Relaxed surfaces of SrY4O6 (Cmcm)

Miller indices refer to the conventional cell with roughly a = 3.4 Å, b = 11.2 Å, c = 17.0 Å. A slab's termination, or an adsorbate's site, needn't be the most stable one. Unless it was free, the lattice is the bulk crystal's, which may come from another functional.

A (130) slab (60 O, 10 Sr and 40 Y atoms), relaxed in r2SCAN with the first 42 atoms held:
110
Lattice="7.5476 0 0 0 16.8844 0 0 0 28.1672" pbc="T T F"
Y 3.773 9.16 11.784
Y 3.773 16.167 11.784
O 1.539 9.974 12.039
O 1.539 15.352 12.039
Y 6.874 10.714 12.313
Y 6.874 14.612 12.313
O 4.626 11.103 12.554
O 4.626 14.223 12.554
O 2.278 4.221 12.705
Sr 7.379 4.221 12.768
Sr 2.49 12.663 12.897
O 0.043 12.663 12.959
O 5.242 2.661 13.11
O 5.242 5.781 13.11
Y 2.994 2.272 13.352
Y 2.994 6.17 13.352
O 0.782 1.532 13.625
O 0.782 6.91 13.625
Y 6.096 0.718 13.88
Y 6.096 7.725 13.88
O 3.805 0 14.084
O 3.805 8.442 14.084
Y 1.515 9.16 14.287
Y 1.515 16.167 14.287
O 6.829 9.974 14.542
O 6.829 15.352 14.542
Y 4.616 10.714 14.815
Y 4.616 14.612 14.815
O 2.368 11.103 15.057
O 2.368 14.223 15.057
O 0.02 4.221 15.208
Sr 5.121 4.221 15.271
Sr 0.232 12.663 15.399
O 5.333 12.663 15.462
O 2.984 2.661 15.613
O 2.984 5.781 15.613
Y 0.736 2.272 15.855
Y 0.736 6.17 15.855
O 6.071 1.532 16.128
O 6.071 6.91 16.128
Y 3.838 0.718 16.383
Y 3.838 7.725 16.383
Sr 4.083 4.221 7.676
O 6.589 4.221 7.727
Y 7.42 2.337 8.28
O 2.057 2.641 8.267
O 2.057 5.801 8.267
Y 7.42 6.105 8.28
Y 2.934 0.756 8.763
O 5.221 1.354 8.807
O 5.221 7.088 8.807
Y 2.934 7.686 8.763
Y 6.024 9.177 9.195
Y 6.024 16.15 9.195
O 0.765 8.465 9.26
O 0.765 16.861 9.26
O 3.716 9.708 9.594
O 3.716 15.618 9.594
Y 1.57 10.736 9.734
Y 1.57 14.591 9.734
O 4.427 4.221 10.095
O 6.884 10.991 10.082
O 6.884 14.335 10.082
Sr 4.921 12.663 10.158
Sr 1.979 4.221 10.259
O 2.417 12.663 10.296
O 7.418 2.654 10.529
O 7.418 5.788 10.529
Y 5.205 2.328 10.841
Y 5.205 6.114 10.841
O 3.037 1.405 11.078
O 3.037 7.037 11.078
Y 0.717 0.721 11.434
Y 0.717 7.721 11.434
O 5.964 0.029 11.455
O 5.964 8.413 11.455
O 1.646 8.471 16.713
Y 6.893 9.164 16.733
Y 6.893 16.163 16.733
O 1.646 16.855 16.713
O 4.574 9.847 17.089
O 4.574 15.479 17.089
Y 2.405 10.771 17.326
Y 2.405 14.556 17.326
O 0.193 11.096 17.638
O 0.193 14.231 17.638
O 5.194 4.221 17.872
Sr 5.631 12.663 17.908
Sr 2.69 4.221 18.009
O 0.727 2.549 18.086
O 0.727 5.893 18.086
O 3.184 12.663 18.072
Y 6.041 2.293 18.433
Y 6.041 6.149 18.433
O 3.895 1.266 18.573
O 3.895 7.176 18.573
O 6.845 0.023 18.908
O 6.845 8.419 18.908
Y 1.586 0.734 18.972
Y 1.586 7.708 18.972
Y 4.677 9.198 19.404
O 2.389 9.796 19.36
O 2.389 15.53 19.36
Y 4.677 16.128 19.404
Y 0.191 10.779 19.887
O 5.553 11.083 19.9
O 5.553 14.243 19.9
Y 0.191 14.547 19.887
O 1.022 12.663 20.44
Sr 3.527 12.663 20.491

A (013) slab (60 O, 10 Sr and 40 Y atoms), relaxed in r2SCAN with the first 32 atoms held:
110
Lattice="3.3707 0 0 0 37.6241 0 0 0 27.8021" pbc="T T F"
O 0 2.784 11.709
O 0 6.283 11.72
Sr 1.685 25.35 11.848
Y 0 22.027 12.361
Y 1.685 18.955 12.558
Y 0 16.1 12.73
Y 1.685 13.028 12.927
Sr 0 9.705 13.439
O 1.685 28.772 13.567
O 1.685 32.271 13.578
O 1.685 23 13.677
Y 0 37.123 13.84
O 1.685 1.219 13.901
O 1.685 4.634 13.901
Y 0 6.271 13.895
O 0 20.031 13.901
O 0 25.863 13.852
Y 0 33.792 13.907
O 1.685 35.429 13.901
Y 0 2.939 13.962
O 0 14.2 13.95
O 1.685 17.063 14.125
O 1.685 7.792 14.224
O 1.685 11.29 14.235
Sr 0 30.358 14.363
Y 1.685 27.035 14.875
Y 0 23.963 15.073
Y 1.685 21.107 15.244
Y 0 18.036 15.442
Sr 1.685 14.713 15.954
O 0 33.78 16.082
O 0 37.279 16.093
Y 1.685 2.877 7.815
Y 0 6.006 7.768
O 1.685 22.601 8.552
Sr 0 37.237 8.579
O 1.685 32.135 8.75
O 0 4.196 8.834
O 1.685 19.059 8.759
O 1.685 25.669 8.846
Y 0 27.253 8.82
Y 0 30.567 8.843
Y 0 23.904 8.89
O 0 16.008 9.02
O 1.685 35.423 9.043
Sr 0 20.577 9.121
O 1.685 28.861 9.104
Y 0 33.771 9.051
O 1.685 1.292 9.214
O 1.685 6.937 9.157
O 0 9.939 9.249
O 1.685 12.987 9.176
Y 1.685 17.208 9.583
Y 0 14.054 9.874
Y 1.685 10.972 10.014
Y 0 8.054 10.403
Sr 1.685 4.758 10.875
O 0 23.796 11.043
O 0 27.284 11.014
O 0 17.87 11.345
O 0 30.387 11.253
Y 1.685 32.166 11.286
Y 1.685 1.284 11.418
O 1.685 20.871 11.432
Y 1.685 28.794 11.425
Y 1.685 35.516 11.369
O 0 37.224 11.362
O 1.685 9.2 11.502
O 1.685 15.015 11.516
O 0 33.887 11.486
O 0 12.223 11.576
O 0 27.839 16.226
O 0 6.176 16.317
O 1.685 25.047 16.286
O 1.685 30.863 16.3
Y 1.685 1.155 16.385
O 0 2.839 16.44
Y 1.685 4.547 16.433
Y 1.685 11.268 16.377
O 1.685 19.192 16.37
Y 1.685 7.896 16.516
O 0 9.676 16.55
O 0 22.192 16.457
O 0 12.778 16.788
O 0 16.266 16.759
Sr 1.685 35.305 16.927
Y 0 32.009 17.399
Y 1.685 29.091 17.788
Y 0 26.009 17.929
Y 1.685 22.855 18.219
O 1.685 1.146 18.588
O 1.685 27.075 18.627
O 0 30.123 18.553
O 1.685 33.126 18.645
O 1.685 11.202 18.698
Sr 0 19.486 18.681
O 1.685 4.64 18.759
Y 0 6.292 18.752
O 0 24.055 18.782
Y 0 16.158 18.912
Y 0 9.496 18.959
Y 0 12.809 18.982
O 1.685 14.394 18.956
O 1.685 21.004 19.044
O 0 35.867 18.968
O 1.685 7.928 19.052
Sr 0 2.826 19.223
O 1.685 17.462 19.25
Y 0 34.056 20.034
Y 1.685 37.185 19.988

A (001) slab (12 O, 2 Sr and 8 Y atoms), relaxed in r2SCAN with the first 11 atoms held:
22
Lattice="3.3707 0 0 1.6853 5.6038 0 0 0 31.5669" pbc="T T F"
O 3.371 2.058 11.921
Sr 1.685 3.832 11.921
O 3.371 5.189 13.481
Y 3.371 1.092 13.87
O 1.685 2.552 14.61
Y 3.371 4.039 15.425
O 0 0 16.142
Y 1.685 1.564 16.86
O 3.371 3.052 17.674
Y 1.685 4.512 18.414
O 1.685 0.415 18.803
O 1.685 5.404 8.051
Y 3.371 4.185 8.507
O 1.685 2.64 9.265
Y 3.371 1.147 9.915
O 3.371 5.245 10.381
O 1.685 3.535 20.344
Sr 3.371 1.748 20.413
O 1.685 0.373 22.029
Y 1.685 4.385 22.317
O 3.371 2.925 22.9
Y 1.685 1.506 23.83
